Relaxed structures: F-43m BAs(110) on Fm-3m NaF(100)

2 cells of BAs(110) on 3 of NaF(100), with [1-10] along [011]; the film is strained by +0.9% and −4.9% in the plane and +0.2% along its normal. The learned potential PET-MAD placed the film on the substrate, for up to three pairs of terminations. DFT then relaxed up to 6 Å on each side of the interface, with the rest of the substrate held and the rest of the film rigid, and the same atoms of each slab alone.

The interface (28 As, 28 B, 24 F and 24 Na atoms), relaxed in r2SCAN+rVV10:
104
Lattice="3.2144 0 0 0 9.6432 0 0 0 56" pbc="T T F"
F 0.002 3.213 7.331
F 0.002 6.427 7.331
F 0.002 9.641 7.331
Na 1.608 1.605 7.367
Na 1.608 4.819 7.367
Na 1.608 8.033 7.367
Na 0.006 0.003 9.642
F 1.615 1.611 9.648
Na 0.006 3.217 9.642
F 1.615 4.825 9.648
Na 0.006 6.432 9.642
F 1.615 8.04 9.648
F 0 0 11.936
Na 1.607 1.607 11.936
F 0 3.214 11.936
Na 1.607 4.822 11.936
F 0 6.429 11.936
Na 1.607 8.036 11.936
Na 0 0 14.209
F 1.607 1.607 14.209
Na 0 3.214 14.209
F 1.607 4.822 14.209
Na 0 6.429 14.209
F 1.607 8.036 14.209
F 0 0 16.482
Na 1.607 1.607 16.482
F 0 3.214 16.482
Na 1.607 4.822 16.482
F 0 6.429 16.482
Na 1.607 8.036 16.482
F 1.611 1.603 18.768
Na 0.003 3.212 18.756
F 1.61 4.825 18.764
Na 0.003 6.433 18.769
F 1.611 8.037 18.78
Na 0.004 9.639 18.771
Na 1.614 1.608 21.048
F 0.007 3.211 21.028
Na 1.615 4.828 21.036
F 0.007 -0.001 21.072
F 0.008 6.436 21.065
Na 1.615 8.033 21.081
Na 0.01 0.025 23.337
Na 0.01 3.217 23.276
F 1.619 4.808 23.301
F 1.617 1.633 23.352
Na 0.011 6.402 23.358
F 1.618 8.021 23.41
As 0.045 4.328 26.325
As 0.046 9.126 26.33
B 1.653 3.282 26.865
B 1.654 8.088 26.867
B 0.045 0.573 28.177
As 1.653 1.783 28.182
B 0.046 5.394 28.188
As 1.653 6.601 28.194
B 1.653 2.983 29.893
As 0.046 4.209 29.875
B 1.653 7.809 29.896
As 0.046 9.036 29.872
B 0.046 0.564 31.575
As 1.653 1.796 31.575
B 0.046 5.385 31.575
As 1.653 6.617 31.575
B 1.653 2.974 33.27
As 0.046 4.207 33.269
B 1.653 7.796 33.27
As 0.046 9.028 33.269
B 0.046 0.564 34.964
As 1.653 1.796 34.964
B 0.046 5.385 34.964
As 1.653 6.617 34.964
B 1.653 2.974 36.658
As 0.046 4.207 36.658
B 1.653 7.796 36.658
As 0.046 9.028 36.658
B 0.046 0.564 38.353
As 1.653 1.796 38.352
B 0.046 5.385 38.353
As 1.653 6.617 38.352
B 1.653 2.974 40.047
As 0.046 4.207 40.047
B 1.653 7.796 40.047
As 0.046 9.028 40.047
B 0.046 0.564 41.742
As 1.653 1.796 41.741
B 0.046 5.385 41.742
As 1.653 6.617 41.741
B 1.653 2.974 43.436
As 0.046 4.207 43.435
B 1.653 7.796 43.436
As 0.046 9.028 43.435
B 0.048 0.567 45.112
As 1.655 1.803 45.13
B 0.048 5.389 45.112
As 1.655 6.625 45.13
B 1.656 2.98 46.838
As 0.049 4.193 46.819
B 1.656 7.802 46.838
As 0.049 9.015 46.819
B 0.05 0.857 48.133
B 0.05 5.679 48.133
As 1.657 1.89 48.688
As 1.657 6.712 48.688

The strained slab of F-43m BAs(110) alone (28 As and 28 B atoms), relaxed in r2SCAN+rVV10:
56
Lattice="3.2144 0 0 0 9.6432 0 0 0 35.84" pbc="T T F"
As 0.047 4.314 6.73
As 0.047 9.136 6.73
B 1.654 3.283 7.29
B 1.655 8.105 7.29
B 0.047 0.574 8.594
As 1.654 1.784 8.604
B 0.047 5.396 8.594
As 1.654 6.605 8.604
B 1.654 2.988 10.312
As 0.047 4.214 10.287
B 1.654 7.809 10.312
As 0.047 9.036 10.288
B 0.047 0.567 11.991
As 1.654 1.8 11.99
B 0.047 5.389 11.991
As 1.654 6.621 11.99
B 1.654 2.978 13.685
As 0.047 4.21 13.685
B 1.654 7.8 13.685
As 0.047 9.032 13.685
B 0.047 0.567 15.38
As 1.654 1.8 15.379
B 0.047 5.389 15.38
As 1.654 6.621 15.379
B 1.654 2.978 17.074
As 0.047 4.21 17.073
B 1.654 7.8 17.074
As 0.047 9.032 17.073
B 0.047 0.567 18.768
As 1.654 1.8 18.768
B 0.047 5.389 18.768
As 1.654 6.621 18.768
B 1.654 2.978 20.463
As 0.047 4.21 20.462
B 1.654 7.8 20.463
As 0.047 9.032 20.462
B 0.047 0.567 22.157
As 1.654 1.8 22.157
B 0.047 5.389 22.157
As 1.654 6.621 22.157
B 1.654 2.978 23.852
As 0.047 4.21 23.851
B 1.654 7.8 23.852
As 0.047 9.032 23.851
B 0.049 0.571 25.528
As 1.656 1.806 25.546
B 0.049 5.392 25.528
As 1.656 6.628 25.546
As 0.05 4.197 27.235
As 0.05 9.018 27.235
B 1.657 2.984 27.253
B 1.657 7.805 27.253
B 0.051 0.861 28.549
B 0.051 5.682 28.549
As 1.658 1.894 29.103
As 1.658 6.715 29.103
